Relaxed surfaces of V2CuGa4 (P4/mbm)

Miller indices refer to the conventional cell with roughly a = 8.8 Å, c = 2.7 Å. A slab's termination, or an adsorbate's site, needn't be the most stable one. Unless it was free, the lattice is the bulk crystal's, which may come from another functional.

A (100) slab (8 Cu, 32 Ga and 16 V atoms), relaxed in r2SCAN with the first 28 atoms held:
56
Lattice="5.3516 0 0 0 8.9105 0 0 0 31.1393" pbc="T T F"
V 1.338 1.705 11.735
V 4.014 1.705 11.735
Ga 0 3.991 12.006
Ga 2.676 3.991 12.006
Ga 0 8.447 12.509
Ga 2.676 8.447 12.509
V 1.338 6.161 12.78
V 4.014 6.161 12.78
Ga 0 1.976 14.021
Ga 2.676 1.976 14.021
Cu 0 4.455 14.485
Cu 2.676 4.455 14.485
Ga 0 6.934 14.949
Ga 2.676 6.934 14.949
V 1.338 2.75 16.19
V 4.014 2.75 16.19
Ga 0 0.464 16.462
Ga 2.676 0.464 16.462
Ga 0 4.919 16.964
Ga 2.676 4.919 16.964
V 1.338 7.205 17.235
V 4.014 7.205 17.235
Ga 0 2.479 18.476
Ga 2.676 2.479 18.476
Cu 0 0 18.94
Cu 2.676 0 18.94
Ga 0 6.432 19.404
Ga 2.676 6.432 19.404
V 1.338 2.727 7.342
V 4.014 2.727 7.342
Ga 0 0.36 7.374
Ga 2.676 0.36 7.374
Ga 0 5.042 7.605
Ga 2.676 5.042 7.605
V 1.338 7.195 8.348
V 4.014 7.195 8.348
Ga 0 2.499 9.571
Ga 2.676 2.499 9.571
Cu 0 0.035 9.969
Cu 2.676 0.035 9.969
Ga 0 6.415 10.468
Ga 2.676 6.415 10.468
V 1.338 1.68 20.635
V 4.014 1.68 20.635
Ga 0 3.98 20.874
Ga 2.676 3.98 20.874
Ga 0 8.443 21.44
Ga 2.676 8.443 21.44
V 1.338 6.135 21.682
V 4.014 6.135 21.682
Ga 0 2.16 22.951
Ga 2.676 2.16 22.951
Cu 0 4.572 23.394
Cu 2.676 4.572 23.394
Ga 0 7.057 23.912
Ga 2.676 7.057 23.912

A (201) slab (12 Cu, 48 Ga and 24 V atoms), relaxed in r2SCAN:
84
Lattice="8.9105 0 0 0 10.394 0 0 0 28.0647" pbc="T T F"
Ga 4.065 0.428 7.667
Ga 0.39 5.625 7.667
Ga 7.031 4.505 7.998
Ga 6.335 9.702 7.998
V 6.166 1.999 8.112
V 7.2 7.196 8.112
Cu 4.642 4.621 8.424
Cu 8.724 9.818 8.425
Ga 2.16 3.869 8.467
Ga 2.295 9.066 8.467
V 1.791 1.179 8.673
V 2.664 6.376 8.673
Ga 8.531 2.496 9.128
Ga 4.835 7.693 9.129
Ga 3.987 2.283 9.498
Ga 0.468 7.48 9.499
Ga 6.454 0.712 10.337
V 6.184 3.373 10.332
Ga 6.911 5.909 10.338
V 7.182 8.57 10.332
Cu 8.904 0.46 10.684
Cu 4.462 5.657 10.684
Ga 1.949 5.148 10.834
Ga 2.507 10.345 10.834
V 1.728 2.492 10.868
V 2.727 7.689 10.868
Ga 8.458 3.786 11.577
Ga 4.907 8.984 11.577
Ga 3.999 3.434 11.857
Ga 0.456 8.631 11.857
Ga 6.431 2.083 12.64
V 6.172 4.736 12.623
Ga 6.935 7.28 12.64
V 7.194 9.933 12.623
Cu 0.002 1.709 12.909
Cu 4.453 6.906 12.909
Ga 2.486 1.313 13.119
Ga 1.969 6.51 13.119
V 1.715 3.857 13.158
V 2.74 9.054 13.158
Ga 8.456 5.188 13.891
Ga 4.909 10.385 13.891
Ga 4.001 4.77 14.174
Ga 0.454 9.967 14.174
V 7.196 0.904 14.906
Ga 6.425 3.447 14.946
V 6.17 6.101 14.906
Ga 6.941 8.644 14.946
Cu 8.909 3.052 15.155
Cu 4.457 8.249 15.155
V 2.739 0.025 15.442
Ga 2.48 2.678 15.424
V 1.716 5.222 15.442
Ga 1.975 7.875 15.424
Ga 4.912 1.327 16.208
Ga 8.454 6.524 16.208
Ga 0.452 0.974 16.488
Ga 4.003 6.171 16.488
V 7.182 2.269 17.197
Ga 6.404 4.81 17.231
V 6.184 7.466 17.197
Ga 6.962 10.007 17.231
Cu 0.006 4.301 17.381
Cu 4.449 9.498 17.381
V 2.727 1.388 17.733
Ga 2.456 4.048 17.727
V 1.729 6.585 17.733
Ga 1.999 9.245 17.727
Ga 4.923 2.478 18.566
Ga 8.442 7.675 18.566
Ga 0.38 2.264 18.936
Ga 4.075 7.461 18.936
V 7.119 3.582 19.391
V 6.246 8.779 19.391
Cu 4.269 0.14 19.64
Ga 6.75 0.892 19.597
Cu 0.186 5.337 19.64
Ga 6.616 6.089 19.597
V 2.745 2.762 19.953
V 1.71 7.959 19.952
Ga 1.879 0.255 20.066
Ga 2.576 5.453 20.066
Ga 4.845 4.333 20.398
Ga 8.521 9.529 20.398

A (001) slab (8 Cu, 32 Ga and 16 V atoms, net moment 6.9 μB), relaxed in r2SCAN:
56
Lattice="8.9105 0 0 0 8.9105 0 0 0 25.2632" pbc="T T F"
V 7.197 2.742 7.601
V 1.713 6.169 7.601
Ga 6.94 0.379 8.632
Ga 0.55 1.95 8.636
Ga 4.834 2.485 8.632
Ga 2.505 3.905 8.636
Ga 6.406 5.005 8.636
Ga 4.076 6.426 8.632
Ga 8.361 6.96 8.636
Ga 1.97 8.532 8.632
Cu 4.455 0 8.727
Cu 0 4.455 8.652
V 2.764 1.691 9.989
V 7.223 2.767 10.008
V 1.688 6.143 10.008
V 6.146 7.22 9.989
Cu 4.455 0 11.31
Ga 6.935 0.475 11.291
Ga 0.473 1.973 11.297
Ga 4.93 2.48 11.291
Ga 2.482 3.982 11.297
Cu 0 4.455 11.295
Ga 6.428 4.929 11.297
Ga 3.98 6.431 11.291
Ga 8.437 6.937 11.297
Ga 1.976 8.435 11.291
V 2.766 1.689 12.625
V 7.221 2.766 12.638
V 1.689 6.144 12.638
V 6.144 7.221 12.625
Cu 4.455 0 13.968
Ga 6.937 0.473 13.967
Ga 0.475 1.976 13.972
Ga 4.929 2.482 13.967
Ga 2.48 3.98 13.972
Cu 0 4.455 13.953
Ga 6.431 4.93 13.972
Ga 3.982 6.428 13.967
Ga 8.435 6.935 13.972
Ga 1.973 8.437 13.967
V 2.767 1.688 15.256
V 7.22 2.764 15.275
V 1.691 6.146 15.275
V 6.143 7.223 15.256
Cu 0 4.455 16.536
Cu 4.455 0 16.611
Ga 6.96 0.55 16.627
Ga 0.379 1.97 16.632
Ga 5.005 2.505 16.627
Ga 2.485 4.076 16.632
Ga 6.426 4.834 16.632
Ga 3.905 6.406 16.627
Ga 8.532 6.94 16.632
Ga 1.95 8.361 16.627
V 2.742 1.713 17.663
V 6.169 7.197 17.663

A (110) slab (8 Cu, 32 Ga and 16 V atoms), relaxed in r2SCAN:
56
Lattice="5.3516 0 0 0 12.6013 0 0 0 25.6843" pbc="T T F"
V 1.338 9.451 7.353
V 4.014 9.451 7.353
Ga 0 1.866 7.649
Ga 2.676 1.866 7.649
Ga 0 4.435 7.649
Ga 2.676 4.435 7.649
Ga 0 7.315 8.105
Ga 2.676 7.315 8.105
Ga 0 11.587 8.105
Ga 2.676 11.587 8.105
V 1.338 0.751 9.675
V 4.014 0.751 9.675
V 1.338 5.549 9.675
V 4.014 5.549 9.675
Cu 0 9.451 9.672
Cu 2.676 9.451 9.672
Cu 0 3.15 9.758
Cu 2.676 3.15 9.758
Ga 0 7.38 11.06
Ga 2.676 7.38 11.06
Ga 0 11.522 11.06
Ga 2.676 11.522 11.06
Ga 0 1.714 11.796
Ga 2.676 1.714 11.796
Ga 0 4.587 11.796
Ga 2.676 4.587 11.796
V 1.338 9.451 12.096
V 4.014 9.451 12.096
V 1.338 3.15 13.588
V 4.014 3.15 13.588
Ga 0 8.014 13.888
Ga 2.676 8.014 13.888
Ga 0 10.888 13.888
Ga 2.676 10.888 13.888
Ga 0 1.08 14.625
Ga 2.676 1.08 14.625
Ga 0 5.221 14.625
Ga 2.676 5.221 14.625
Cu 0 9.451 15.926
Cu 2.676 9.451 15.926
Cu 0 3.15 16.012
Cu 2.676 3.15 16.012
V 1.338 7.052 16.009
V 4.014 7.052 16.009
V 1.338 11.85 16.009
V 4.014 11.85 16.009
Ga 0 1.015 17.58
Ga 2.676 1.015 17.58
Ga 0 5.286 17.58
Ga 2.676 5.286 17.58
Ga 0 8.167 18.035
Ga 2.676 8.167 18.035
Ga 0 10.735 18.035
Ga 2.676 10.735 18.035
V 1.338 3.15 18.331
V 4.014 3.15 18.331

A (210) slab (12 Cu, 48 Ga and 24 V atoms), relaxed in r2SCAN with the first 28 atoms held:
84
Lattice="5.3516 0 0 0 19.9244 0 0 0 26.0826" pbc="T T F"
Cu 0 15.94 11.265
Cu 2.676 15.94 11.265
Ga 0 4.002 11.734
Ga 2.676 4.002 11.734
Ga 0 10.656 11.697
Ga 2.676 10.656 11.697
Ga 0 13.515 11.959
Ga 2.676 13.515 11.959
V 1.338 19.629 12.495
V 4.014 19.629 12.495
V 1.338 8.732 12.962
V 4.014 8.732 12.962
Ga 0 6.446 13.24
Ga 2.676 6.446 13.24
Cu 0 1.992 13.257
Cu 2.676 1.992 13.257
Ga 0 17.463 13.275
Ga 2.676 17.463 13.275
V 1.338 15.177 13.553
V 4.014 15.177 13.553
V 1.338 4.281 14.02
V 4.014 4.281 14.02
Ga 0 10.394 14.556
Ga 2.676 10.394 14.556
Ga 0 13.253 14.818
Ga 2.676 13.253 14.818
Ga 0 19.907 14.781
Ga 2.676 19.907 14.781
Cu 0 3.521 7.345
Cu 2.676 3.521 7.345
Ga 0 11.949 7.676
Ga 2.676 11.949 7.676
Ga 0 18.614 7.81
Ga 2.676 18.614 7.81
Ga 0 1.207 8.141
Ga 2.676 1.207 8.141
V 1.338 7.702 8.644
V 4.014 7.702 8.644
Ga 0 5.456 8.927
Ga 2.676 5.456 8.927
V 1.338 16.73 9.022
V 4.014 16.73 9.022
Cu 0 9.966 9.146
Cu 2.676 9.966 9.146
Ga 0 14.454 9.106
Ga 2.676 14.454 9.106
V 1.338 3.16 9.515
V 4.014 3.16 9.515
V 1.338 12.262 10.053
V 4.014 12.262 10.053
Ga 0 18.384 10.579
Ga 2.676 18.384 10.579
Ga 0 7.944 10.832
Ga 2.676 7.944 10.832
Ga 0 1.295 10.867
Ga 2.676 1.295 10.867
Cu 0 8 15.283
Cu 2.676 8 15.283
Ga 0 2.707 15.654
Ga 2.676 2.707 15.654
Ga 0 16.004 15.685
Ga 2.676 16.004 15.685
Ga 0 5.533 15.923
Ga 2.676 5.533 15.923
V 1.338 11.646 16.468
V 4.014 11.646 16.468
V 1.338 0.83 16.973
V 4.014 0.83 16.973
Ga 0 9.443 17.444
Ga 2.676 9.443 17.444
Cu 0 13.974 17.361
Cu 2.676 13.974 17.361
V 1.338 7.147 17.516
V 4.014 7.147 17.516
Ga 0 18.547 17.618
Ga 2.676 18.547 17.618
V 1.338 16.263 17.874
V 4.014 16.263 17.874
Ga 0 2.61 18.404
Ga 2.676 2.61 18.404
Ga 0 5.196 18.683
Ga 2.676 5.196 18.683
Ga 0 11.985 18.835
Ga 2.676 11.985 18.835
